Relaxed structures: Cmcm CaPtO3(001) on Pnma BaI2(001)

6 cells of CaPtO3(001) on 2 of BaI2(001), with [110] along [010]; the film is strained by +2.9% and −1.6% in the plane and −0.6% along its normal. The learned potential PET-MAD placed the film on the substrate, for up to three pairs of terminations. DFT then relaxed up to 6 Å on each side of the interface, with the rest of the substrate held and the rest of the film rigid, and the same atoms of each slab alone.

The interface (16 Ba, 36 Ca, 32 I, 108 O and 36 Pt atoms), relaxed in r2SCAN+rVV10:
228
Lattice="5.2851 0 0 0 17.7908 0 0 0 57.6" pbc="T T F"
I 3.955 8.767 7.067
I 3.955 17.662 7.067
I 1.316 3.152 7.875
Ba 1.312 6.72 7.925
I 1.316 12.047 7.875
Ba 1.312 15.615 7.925
I 3.954 5.596 9.732
I 3.954 14.492 9.732
Ba 3.952 2.142 10.028
Ba 3.952 11.037 10.028
I 1.318 8.65 10.773
I 1.318 17.545 10.773
I 1.321 4.21 12.467
I 1.321 13.105 12.467
Ba 3.964 6.655 12.983
Ba 3.964 15.551 12.983
I 3.964 1.275 13.515
I 3.964 10.17 13.515
I 1.321 7.62 15.011
I 1.321 16.516 15.011
Ba 1.321 2.24 15.544
Ba 1.321 11.135 15.544
I 3.964 4.686 16.06
I 3.964 13.581 16.06
I 3.964 0.238 17.815
I 3.964 9.133 17.815
Ba 1.321 6.688 18.331
Ba 1.321 15.583 18.331
I 1.321 3.173 18.864
I 1.321 12.068 18.864
I 3.964 5.723 20.359
I 3.964 14.618 20.359
Ba 3.964 2.208 20.892
Ba 3.964 11.103 20.892
I 1.321 8.657 21.408
I 1.321 17.553 21.408
I 1.323 4.136 22.986
I 1.387 13.143 23.159
Ba 3.867 6.864 23.531
Ba 4.074 15.478 23.617
I 3.993 1.091 24.199
I 3.993 10.18 24.38
I 1.204 7.21 25.827
I 1.462 16.345 25.865
Ba 1.325 2.216 26.111
I 3.965 4.528 26.187
Ba 1.824 10.137 27.329
I 4.43 12.227 27.809
O 1.556 2.78 28.462
O 3.488 8.712 28.477
O 5.15 15.008 28.611
Ca 4.788 6.967 28.681
Ca 2.095 15.468 28.783
Ca 3.662 3.455 28.92
O 0.206 4.883 29.927
O 1.189 7.824 29.927
O 2.073 10.794 29.933
O 4.635 1.882 30.061
O 2.916 13.845 30.083
O 3.739 16.739 30.099
Pt 1.908 5.995 30.348
Pt 2.826 8.974 30.333
Pt 0.984 3.014 30.368
Pt 3.678 11.977 30.352
Pt 4.565 14.935 30.433
Pt 0.101 0.079 30.474
O 3.597 7.076 30.689
O 4.436 10.117 30.727
O 1.748 1.195 30.781
O 2.657 4.126 30.775
O 0.027 13.106 30.824
O 0.952 16.055 30.785
Ca 0.798 11.181 32.056
Ca 3.387 2.308 32.235
O 0.182 3.295 32.212
Ca 4.304 5.269 32.19
Ca 5.203 8.263 32.152
O 1.98 9.216 32.182
O 2.863 12.14 32.195
Ca 1.678 14.119 32.223
Ca 2.537 17.103 32.193
O 4.567 0.34 32.266
O 1.048 6.265 32.256
O 3.723 15.137 32.258
O 1.801 1.181 33.685
O 2.679 4.156 33.676
O 3.559 7.113 33.655
O 4.455 10.079 33.673
O 0.051 13.043 33.698
O 0.922 16.016 33.687
Pt 0.132 0.069 34.043
Pt 1.003 3.043 34.031
Pt 1.885 6.01 34.029
Pt 2.771 8.975 34.017
Pt 3.662 11.924 34.025
Pt 4.53 14.893 34.046
O 4.621 1.923 34.383
O 0.217 4.888 34.383
O 1.098 7.853 34.383
O 1.979 10.818 34.383
O 2.859 13.783 34.383
O 3.74 16.748 34.383
Ca 2.995 0.832 35.855
O 1.822 2.797 35.854
Ca 3.876 3.797 35.855
O 2.703 5.762 35.854
Ca 4.757 6.762 35.855
O 3.584 8.728 35.854
Ca 0.353 9.727 35.855
O 4.465 11.693 35.854
Ca 1.234 12.692 35.855
O 0.06 14.658 35.854
Ca 2.115 15.658 35.855
O 0.941 17.623 35.854
O 4.618 1.927 37.326
O 0.214 4.892 37.326
O 1.095 7.857 37.326
O 1.976 10.822 37.326
O 2.856 13.787 37.326
O 3.737 16.753 37.326
Pt 0.129 0.08 37.682
Pt 1.01 3.045 37.682
Pt 1.891 6.01 37.682
Pt 2.772 8.975 37.682
Pt 3.652 11.94 37.682
Pt 4.533 14.905 37.682
O 1.805 1.196 38.04
O 2.686 4.161 38.04
O 3.567 7.127 38.04
O 4.447 10.092 38.04
O 0.043 13.057 38.04
O 0.924 16.022 38.04
O 4.605 0.321 39.511
Ca 3.43 2.289 39.511
O 0.201 3.287 39.511
Ca 4.311 5.254 39.511
O 1.081 6.252 39.511
Ca 5.192 8.219 39.511
O 1.962 9.217 39.511
Ca 0.788 11.184 39.511
O 2.843 12.182 39.511
Ca 1.669 14.149 39.511
O 3.724 15.147 39.511
Ca 2.55 17.114 39.511
O 1.808 1.193 40.985
O 2.689 4.158 40.985
O 3.57 7.123 40.985
O 4.45 10.088 40.985
O 0.046 13.053 40.985
O 0.927 16.018 40.985
Pt 0.132 0.076 41.339
Pt 1.013 3.042 41.339
Pt 1.894 6.007 41.339
Pt 2.774 8.972 41.339
Pt 3.655 11.937 41.339
Pt 4.536 14.902 41.339
O 4.621 1.923 41.697
O 0.217 4.888 41.697
O 1.098 7.853 41.697
O 1.979 10.818 41.697
O 2.859 13.783 41.697
O 3.74 16.748 41.697
Ca 2.995 0.832 43.17
O 1.822 2.797 43.169
Ca 3.876 3.797 43.17
O 2.703 5.762 43.169
Ca 4.757 6.762 43.17
O 3.584 8.728 43.169
Ca 0.353 9.727 43.17
O 4.465 11.693 43.169
Ca 1.234 12.692 43.17
O 0.06 14.658 43.169
Ca 2.115 15.658 43.17
O 0.941 17.623 43.169
O 4.618 1.927 44.64
O 0.214 4.892 44.64
O 1.095 7.857 44.64
O 1.976 10.822 44.64
O 2.856 13.787 44.64
O 3.737 16.753 44.64
Pt 0.129 0.08 44.997
Pt 1.01 3.045 44.997
Pt 1.891 6.01 44.997
Pt 2.772 8.975 44.997
Pt 3.652 11.94 44.997
Pt 4.533 14.905 44.997
O 1.804 1.195 45.348
O 2.686 4.154 45.339
O 3.566 7.125 45.348
O 4.448 10.084 45.339
O 0.042 13.055 45.348
O 0.924 16.014 45.339
O 4.609 0.309 46.803
O 0.175 3.317 46.789
Ca 4.276 5.294 46.819
O 1.085 6.239 46.803
O 1.936 9.247 46.789
Ca 0.752 11.224 46.819
O 2.847 12.169 46.803
O 3.698 15.177 46.789
Ca 2.514 17.154 46.819
Ca 3.421 2.3 46.865
Ca 5.183 8.23 46.865
Ca 1.659 14.16 46.865
O 1.819 1.261 48.306
O 2.656 4.174 48.292
O 3.581 7.192 48.306
O 4.418 10.104 48.292
O 0.057 13.122 48.306
O 0.895 16.035 48.292
Pt 0.977 3.097 48.596
Pt 2.739 9.027 48.596
Pt 4.5 14.958 48.596
Pt 0.167 0.117 48.659
Pt 1.929 6.047 48.659
Pt 3.691 11.977 48.659
O 4.624 1.927 48.974
O 0.272 4.928 48.976
O 1.101 7.857 48.974
O 2.034 10.859 48.976
O 2.862 13.787 48.974
O 3.795 16.789 48.976
Ca 2.929 0.584 50.243
Ca 4.691 6.514 50.243
Ca 1.168 12.445 50.243
O 0.762 0.154 50.535
O 2.524 6.085 50.535
O 4.286 12.015 50.535

The strained slab of Cmcm CaPtO3(001) alone (36 Ca, 108 O and 36 Pt atoms), relaxed in r2SCAN+rVV10:
180
Lattice="5.2851 0 0 0 17.7908 0 0 0 35.84" pbc="T T F"
O 1.694 3.092 6.921
O 3.456 9.022 6.921
O 5.218 14.953 6.921
Ca 3.838 3.606 7.203
Ca 0.314 9.537 7.203
Ca 2.076 15.467 7.203
O 4.706 1.969 8.431
O 0.255 4.888 8.448
O 1.182 7.899 8.431
O 2.016 10.819 8.448
O 2.944 13.829 8.431
O 3.778 16.749 8.448
Pt 1.07 3.08 8.772
Pt 2.832 9.01 8.772
Pt 4.594 14.94 8.772
Pt 0.13 0.135 8.851
Pt 1.892 6.065 8.851
Pt 3.654 11.995 8.851
O 1.798 1.206 9.122
O 2.723 4.221 9.145
O 3.559 7.137 9.123
O 4.485 10.151 9.145
O 0.036 13.067 9.123
O 0.962 16.082 9.145
Ca 3.412 2.317 10.596
O 0.2 3.277 10.627
Ca 4.321 5.258 10.559
Ca 5.174 8.247 10.596
O 1.962 9.207 10.627
Ca 0.797 11.188 10.559
Ca 1.651 14.178 10.596
O 3.724 15.138 10.627
Ca 2.559 17.119 10.559
O 4.576 0.338 10.651
O 1.052 6.268 10.651
O 2.814 12.199 10.651
O 1.803 1.187 12.07
O 2.685 4.159 12.073
O 3.565 7.117 12.07
O 4.447 10.09 12.073
O 0.041 13.048 12.07
O 0.923 16.02 12.073
Pt 0.137 0.077 12.437
Pt 1.006 3.044 12.436
Pt 1.899 6.007 12.437
Pt 2.767 8.974 12.436
Pt 3.661 11.937 12.437
Pt 4.529 14.904 12.436
O 4.625 1.927 12.787
O 0.221 4.893 12.787
O 1.102 7.858 12.787
O 1.982 10.823 12.787
O 2.863 13.788 12.787
O 3.744 16.753 12.787
Ca 2.999 0.837 14.259
O 1.826 2.802 14.258
Ca 3.88 3.802 14.259
O 2.707 5.767 14.258
Ca 4.761 6.767 14.259
O 3.588 8.732 14.258
Ca 0.357 9.732 14.259
O 4.468 11.697 14.258
Ca 1.238 12.697 14.259
O 0.064 14.663 14.258
Ca 2.119 15.662 14.259
O 0.945 17.628 14.258
O 4.622 1.932 15.73
O 0.218 4.897 15.73
O 1.099 7.862 15.73
O 1.98 10.827 15.73
O 2.86 13.792 15.73
O 3.741 16.757 15.73
Pt 0.133 0.084 16.086
Pt 1.014 3.05 16.086
Pt 1.895 6.015 16.086
Pt 2.776 8.98 16.086
Pt 3.656 11.945 16.086
Pt 4.537 14.91 16.086
O 1.809 1.201 16.444
O 2.69 4.166 16.444
O 3.571 7.131 16.444
O 4.451 10.096 16.444
O 0.047 13.062 16.444
O 0.928 16.027 16.444
O 4.609 0.326 17.915
Ca 3.434 2.293 17.915
O 0.204 3.291 17.915
Ca 4.315 5.258 17.915
O 1.085 6.256 17.915
Ca 5.196 8.224 17.915
O 1.966 9.221 17.915
Ca 0.792 11.189 17.915
O 2.847 12.187 17.915
Ca 1.673 14.154 17.915
O 3.728 15.152 17.915
Ca 2.554 17.119 17.915
O 1.812 1.197 19.389
O 2.693 4.162 19.389
O 3.574 7.128 19.389
O 4.454 10.093 19.389
O 0.05 13.058 19.389
O 0.931 16.023 19.389
Pt 0.136 0.081 19.743
Pt 1.017 3.046 19.743
Pt 1.898 6.011 19.743
Pt 2.778 8.977 19.743
Pt 3.659 11.942 19.743
Pt 4.54 14.907 19.743
O 4.625 1.927 20.101
O 0.221 4.893 20.101
O 1.102 7.858 20.101
O 1.982 10.823 20.101
O 2.863 13.788 20.101
O 3.744 16.753 20.101
Ca 2.999 0.837 21.574
O 1.826 2.802 21.573
Ca 3.88 3.802 21.574
O 2.707 5.767 21.573
Ca 4.761 6.767 21.574
O 3.588 8.732 21.573
Ca 0.357 9.732 21.574
O 4.468 11.697 21.573
Ca 1.238 12.697 21.574
O 0.064 14.663 21.573
Ca 2.119 15.662 21.574
O 0.945 17.628 21.573
O 4.622 1.932 23.044
O 0.218 4.897 23.044
O 1.099 7.862 23.044
O 1.98 10.827 23.044
O 2.86 13.792 23.044
O 3.741 16.757 23.044
Pt 0.133 0.084 23.401
Pt 1.014 3.05 23.401
Pt 1.895 6.015 23.401
Pt 2.776 8.98 23.401
Pt 3.656 11.945 23.401
Pt 4.537 14.91 23.401
O 2.69 4.159 23.743
O 4.452 10.089 23.743
O 0.928 16.019 23.743
O 1.808 1.2 23.752
O 3.57 7.13 23.752
O 0.046 13.06 23.752
O 4.613 0.314 25.207
O 0.179 3.321 25.193
Ca 4.279 5.299 25.223
O 1.089 6.244 25.207
O 1.94 9.252 25.193
Ca 0.756 11.229 25.223
O 2.851 12.174 25.207
O 3.702 15.182 25.193
Ca 2.518 17.159 25.223
Ca 3.425 2.305 25.269
Ca 5.187 8.235 25.269
Ca 1.663 14.165 25.269
O 1.823 1.266 26.71
O 2.66 4.179 26.696
O 3.585 7.196 26.71
O 4.422 10.109 26.696
O 0.061 13.126 26.71
O 0.899 16.04 26.696
Pt 0.981 3.102 27
Pt 2.743 9.032 27
Pt 4.504 14.962 27
Pt 0.171 0.121 27.063
Pt 1.933 6.052 27.063
Pt 3.695 11.982 27.063
O 4.628 1.931 27.378
O 0.276 4.933 27.38
O 1.105 7.862 27.378
O 2.038 10.863 27.38
O 2.866 13.792 27.378
O 3.799 16.794 27.38
Ca 2.933 0.589 28.647
Ca 4.695 6.519 28.647
Ca 1.172 12.449 28.647
O 0.766 0.159 28.939
O 2.528 6.089 28.939
O 4.29 12.019 28.939
